Relaxed structures: P21/m ZrSe3(001) on I4/mmm Ba2ZrS4(001)

6 cells of ZrSe3(001) on 5 of Ba2ZrS4(001), with [010] along [2-10]; the film is strained by +2.3% and −1.7% in the plane and +0.6% along its normal. The learned potential PET-MAD placed the film on the substrate, for up to three pairs of terminations. DFT then relaxed up to 6 Å on each side of the interface, with the rest of the substrate held and the rest of the film rigid, and the same atoms of each slab alone.

The interface (30 Ba, 60 S, 108 Se and 51 Zr atoms), relaxed in r2SCAN+rVV10:
249
Lattice="4.9585 9.917 0 -9.917 4.9585 0 0 0 64" pbc="T T F"
S -4.964 4.953 7.333
S -0.006 4.953 7.333
S -4.964 9.911 7.333
S -0.006 9.911 7.333
S 4.952 9.911 7.333
Ba -2.472 2.478 7.767
Ba -7.431 7.436 7.767
Ba -2.472 7.436 7.767
Ba 2.486 7.436 7.767
Ba -2.472 12.395 7.767
S -4.952 2.477 9.907
S 0.006 2.477 9.907
Zr -9.914 4.956 9.871
S -7.437 4.956 9.906
Zr -4.955 4.956 9.871
S -2.478 4.956 9.906
Zr 0.003 4.956 9.871
S -4.952 7.435 9.907
S 0.006 7.435 9.907
S -7.437 9.915 9.906
Zr -4.955 9.915 9.871
S -2.478 9.915 9.906
Zr 0.003 9.915 9.871
S 2.48 9.915 9.906
S -4.952 12.393 9.907
Ba -2.479 2.479 12.142
Ba -7.438 7.438 12.142
Ba -2.479 7.438 12.142
Ba 2.479 7.438 12.142
Ba -2.479 12.396 12.142
S 0 0 12.485
S -4.958 4.958 12.485
S 0 4.958 12.485
S -4.958 9.917 12.485
S 0 9.917 12.485
S -2.479 2.479 15.209
S -7.438 7.438 15.209
S -2.479 7.438 15.209
S 2.479 7.438 15.209
S -2.479 12.396 15.209
Ba 0 0 15.552
Ba -4.958 4.958 15.552
Ba 0 4.958 15.552
Ba -4.958 9.917 15.552
Ba 0 9.917 15.552
S -4.958 2.479 17.788
Zr -2.479 2.479 17.788
S 0 2.479 17.788
S -7.438 4.958 17.788
S -2.479 4.958 17.788
S 2.479 4.958 17.788
Zr -7.438 7.438 17.788
S -4.959 7.438 17.788
Zr -2.479 7.438 17.788
S 0 7.438 17.788
Zr 2.479 7.438 17.788
S -2.479 9.917 17.788
S 2.479 9.917 17.788
S -4.958 12.396 17.788
Zr -2.479 12.396 17.788
Ba 0 0 20.024
Ba -4.958 4.958 20.024
Ba 0 4.958 20.024
Ba -4.958 9.917 20.024
Ba 0 9.917 20.024
S -2.479 2.479 20.367
S -7.438 7.438 20.367
S -2.479 7.438 20.367
S 2.479 7.438 20.367
S -2.479 12.396 20.367
S 0 0 23.09
S -4.958 4.958 23.09
S 0 4.958 23.09
S -4.958 9.917 23.09
S 0 9.917 23.09
Ba -2.479 2.479 23.433
Ba -7.438 7.438 23.433
Ba -2.479 7.438 23.433
Ba 2.479 7.438 23.433
Ba -2.479 12.396 23.433
S 0.002 7.439 25.639
S -7.439 9.901 25.641
S 0.01 12.389 25.648
Zr 0 0.002 25.711
S -0.024 2.485 25.673
S -7.437 4.973 25.653
Zr -4.96 4.958 25.705
S -2.48 4.967 25.698
Zr -0.002 4.957 25.691
S -4.944 7.434 25.73
Zr -4.96 9.916 25.701
S -2.483 9.919 25.678
Zr 0 9.918 25.707
S 2.479 9.91 25.71
S -4.96 12.4 25.689
Ba -2.51 2.475 27.881
Ba -7.481 7.446 27.883
Ba 2.455 7.379 27.86
Ba -2.4 7.47 27.873
Ba -2.459 12.422 27.868
S -4.992 4.826 28.239
S -9.852 5.033 28.248
S 0.047 5.021 28.23
S -5.023 9.947 28.241
S -0.048 9.878 28.249
Se 2.252 6.346 31.307
Se -6.384 6.547 31.336
Se -2.734 8.848 31.286
Se 1.9 10.661 31.293
Se -3.09 13.147 31.322
Se 0.653 3.003 31.389
Se -1.456 4.047 31.352
Se 0.135 7.387 31.423
Se -0.968 12.11 31.418
Se -4.278 5.506 31.464
Se 3.993 9.591 31.489
Se -4.834 9.889 31.532
Zr -1.235 1.876 33.038
Zr -6.191 4.388 33.033
Zr 0.405 5.189 33.024
Zr 2.05 8.514 33.033
Zr -2.883 10.979 33.039
Zr -4.543 7.69 33.057
Se -3.715 3.13 33.956
Se -8.669 5.611 33.956
Se -2.062 6.439 33.956
Se -7.032 8.919 33.958
Se -0.413 9.746 33.951
Se -5.372 12.225 33.96
Se -0.416 3.548 35.028
Se -5.381 6.028 35.043
Se 1.244 6.844 35.02
Se -3.7 9.334 35.048
Se 2.879 10.158 35.038
Se -2.069 12.645 35.025
Zr -2.892 4.786 35.951
Zr -7.85 7.265 35.951
Zr -1.239 8.092 35.951
Zr -6.197 10.571 35.951
Zr 0.414 11.397 35.951
Zr -4.545 13.876 35.951
Se 0.222 1.246 37.601
Se -2.716 2.554 37.634
Se -4.737 3.726 37.601
Se 1.875 4.552 37.601
Se -7.675 5.033 37.634
Se -1.063 5.859 37.634
Se -3.084 7.031 37.601
Se 3.527 7.858 37.601
Se -6.022 8.338 37.634
Se 0.59 9.165 37.634
Se -1.431 10.337 37.601
Se -4.369 11.644 37.634
Se -0.289 3.559 40.871
Se -3.222 4.87 40.903
Se -5.248 6.039 40.871
Se 1.364 6.865 40.871
Se -8.181 7.349 40.903
Se -1.569 8.175 40.903
Se -3.595 9.344 40.871
Se 3.016 10.171 40.871
Se -6.528 10.655 40.903
Se 0.084 11.481 40.903
Se -1.942 12.65 40.871
Se -4.875 13.96 40.903
Zr -0.112 1.323 42.554
Zr -5.07 3.802 42.554
Zr 1.541 4.629 42.554
Zr -3.417 7.108 42.554
Zr 3.194 7.934 42.554
Zr -1.765 10.414 42.554
Se -2.587 2.567 43.48
Se -7.546 5.047 43.48
Se -0.934 5.873 43.48
Se -5.893 8.352 43.48
Se 0.718 9.179 43.48
Se -4.24 11.658 43.48
Se 0.714 2.979 44.546
Se -4.244 5.458 44.546
Se 2.367 6.285 44.546
Se -2.592 8.764 44.546
Se 4.02 9.59 44.546
Se -0.939 12.07 44.546
Zr -1.762 4.221 45.473
Zr -6.721 6.7 45.473
Zr -0.109 7.527 45.473
Zr -5.068 10.006 45.473
Zr 1.543 10.833 45.473
Zr -3.415 13.312 45.473
Se -3.607 3.161 47.123
Se -8.566 5.64 47.123
Se -1.955 6.467 47.123
Se -6.913 8.946 47.123
Se -0.302 9.772 47.123
Se -5.26 12.252 47.123
Se -1.587 1.989 47.156
Se -6.545 4.468 47.156
Se 0.066 5.295 47.156
Se -4.892 7.774 47.156
Se 1.719 8.6 47.156
Se -3.24 11.079 47.156
Se 0.84 2.995 50.393
Se -2.093 4.305 50.425
Se -4.119 5.474 50.393
Se 2.493 6.3 50.393
Se -7.051 6.784 50.425
Se -0.44 7.611 50.425
Se -2.466 8.78 50.393
Se 4.146 9.606 50.393
Se -5.399 10.09 50.425
Se 1.213 10.916 50.425
Se -0.813 12.085 50.393
Se -3.746 13.395 50.425
Zr -3.941 3.238 52.077
Zr -8.899 5.717 52.077
Zr -2.288 6.543 52.077
Zr -7.247 9.023 52.077
Zr -0.635 9.849 52.077
Zr -5.594 12.328 52.077
Se -1.461 2 53.01
Se -6.42 4.479 53.01
Se 0.192 5.306 53.01
Se -4.767 7.785 53.01
Se 1.845 8.611 53.01
Se -3.114 11.091 53.01
Se -3.116 4.892 54.059
Se -8.075 7.371 54.059
Se -1.463 8.198 54.059
Se -6.422 10.677 54.059
Se 0.19 11.503 54.059
Se -4.769 13.982 54.059
Zr -0.632 3.65 55.004
Zr -5.591 6.129 55.004
Zr 1.021 6.956 55.004
Zr -3.938 9.435 55.004
Zr 2.674 10.261 55.004
Zr -2.285 12.741 55.004
Se -0.406 1.478 56.654
Se -2.503 2.52 56.662
Se -5.364 3.957 56.654
Se 1.247 4.784 56.654
Se -7.461 5 56.662
Se -0.85 5.826 56.662
Se -3.712 7.263 56.654
Se 2.9 8.089 56.654
Se -5.808 8.305 56.662
Se 0.803 9.132 56.662
Se -2.059 10.569 56.654
Se -4.156 11.611 56.662

The strained slab of P21/m ZrSe3(001) alone (108 Se and 36 Zr atoms), relaxed in r2SCAN+rVV10:
144
Lattice="4.9585 9.917 0 -9.917 4.9585 0 0 0 38.4" pbc="T T F"
Se 0.628 3.023 6.569
Se -1.475 4.074 6.572
Se -4.33 5.502 6.569
Se 2.283 6.328 6.571
Se -6.434 6.553 6.571
Se 0.179 7.379 6.57
Se -2.676 8.807 6.57
Se 3.935 9.633 6.57
Se -4.78 9.858 6.57
Se 1.831 10.685 6.57
Se -1.023 12.113 6.57
Se -3.127 13.164 6.57
Zr -1.249 1.895 8.219
Zr -6.207 4.374 8.219
Zr 0.404 5.201 8.219
Zr -4.554 7.68 8.219
Zr 2.057 8.506 8.219
Zr -2.902 10.986 8.219
Se -3.728 3.134 9.145
Se -8.686 5.613 9.145
Se -2.075 6.44 9.145
Se -7.033 8.919 9.145
Se -0.422 9.745 9.145
Se -5.38 12.225 9.145
Se -0.423 3.548 10.216
Se -5.382 6.027 10.216
Se 1.23 6.854 10.216
Se -3.729 9.333 10.216
Se 2.882 10.159 10.216
Se -2.076 12.639 10.216
Zr -2.901 4.786 11.137
Zr -7.86 7.266 11.137
Zr -1.249 8.092 11.137
Zr -6.207 10.571 11.137
Zr 0.404 11.398 11.137
Zr -4.554 13.877 11.137
Se 0.212 1.247 12.787
Se -2.726 2.554 12.82
Se -4.747 3.726 12.787
Se 1.865 4.553 12.787
Se -7.684 5.033 12.82
Se -1.073 5.86 12.82
Se -3.094 7.032 12.787
Se 3.518 7.858 12.787
Se -6.031 8.339 12.82
Se 0.58 9.165 12.82
Se -1.441 10.338 12.787
Se -4.378 11.645 12.82
Se -0.299 3.56 16.057
Se -3.232 4.87 16.089
Se -5.258 6.039 16.057
Se 1.354 6.866 16.057
Se -8.19 7.349 16.089
Se -1.579 8.176 16.089
Se -3.605 9.345 16.057
Se 3.007 10.171 16.057
Se -6.537 10.655 16.089
Se 0.074 11.482 16.089
Se -1.952 12.651 16.057
Se -4.885 13.961 16.089
Zr -0.121 1.324 17.741
Zr -5.08 3.803 17.741
Zr 1.531 4.629 17.741
Zr -3.427 7.109 17.741
Zr 3.184 7.935 17.741
Zr -1.774 10.414 17.741
Se -2.597 2.568 18.666
Se -7.555 5.047 18.666
Se -0.944 5.874 18.666
Se -5.903 8.353 18.666
Se 0.709 9.179 18.666
Se -4.25 11.658 18.666
Se 0.704 2.98 19.732
Se -4.254 5.459 19.732
Se 2.357 6.285 19.732
Se -2.601 8.765 19.732
Se 4.01 9.591 19.732
Se -0.948 12.07 19.732
Zr -1.772 4.222 20.66
Zr -6.73 6.701 20.66
Zr -0.119 7.527 20.66
Zr -5.078 10.007 20.66
Zr 1.534 10.833 20.66
Zr -3.425 13.312 20.66
Se -1.596 1.99 22.343
Se -3.617 3.162 22.31
Se -6.555 4.469 22.343
Se 0.056 5.295 22.343
Se -8.576 5.641 22.31
Se -1.964 6.467 22.31
Se -4.902 7.774 22.343
Se 1.709 8.601 22.343
Se -6.923 8.947 22.31
Se -0.312 9.773 22.31
Se -3.249 11.08 22.343
Se -5.27 12.252 22.31
Se 0.83 2.995 25.58
Se -2.103 4.306 25.611
Se -4.128 5.475 25.58
Se 2.483 6.301 25.58
Se -7.061 6.785 25.611
Se -0.45 7.611 25.611
Se -2.475 8.78 25.58
Se 4.136 9.607 25.58
Se -5.408 10.091 25.611
Se 1.203 10.917 25.611
Se -0.823 12.086 25.58
Se -3.755 13.396 25.611
Zr -3.951 3.238 27.263
Zr -8.909 5.718 27.263
Zr -2.298 6.544 27.263
Zr -7.256 9.023 27.263
Zr -0.645 9.85 27.263
Zr -5.603 12.329 27.263
Se -1.471 2.001 28.197
Se -6.429 4.48 28.197
Se 0.182 5.306 28.197
Se -4.777 7.785 28.197
Se 1.835 8.612 28.197
Se -3.124 11.091 28.197
Se -3.126 4.893 29.245
Se -8.084 7.372 29.245
Se -1.473 8.198 29.245
Se -6.431 10.677 29.245
Se 0.18 11.504 29.245
Se -4.779 13.983 29.245
Zr -0.642 3.651 30.191
Zr -5.6 6.13 30.191
Zr 1.011 6.956 30.191
Zr -3.947 9.436 30.191
Zr 2.664 10.262 30.191
Zr -2.295 12.741 30.191
Se -0.416 1.479 31.84
Se -2.512 2.521 31.848
Se -5.374 3.958 31.84
Se 1.237 4.784 31.84
Se -7.471 5 31.848
Se -0.86 5.827 31.848
Se -3.721 7.264 31.84
Se 2.89 8.09 31.84
Se -5.818 8.306 31.848
Se 0.793 9.132 31.848
Se -2.069 10.569 31.84
Se -4.165 11.611 31.848
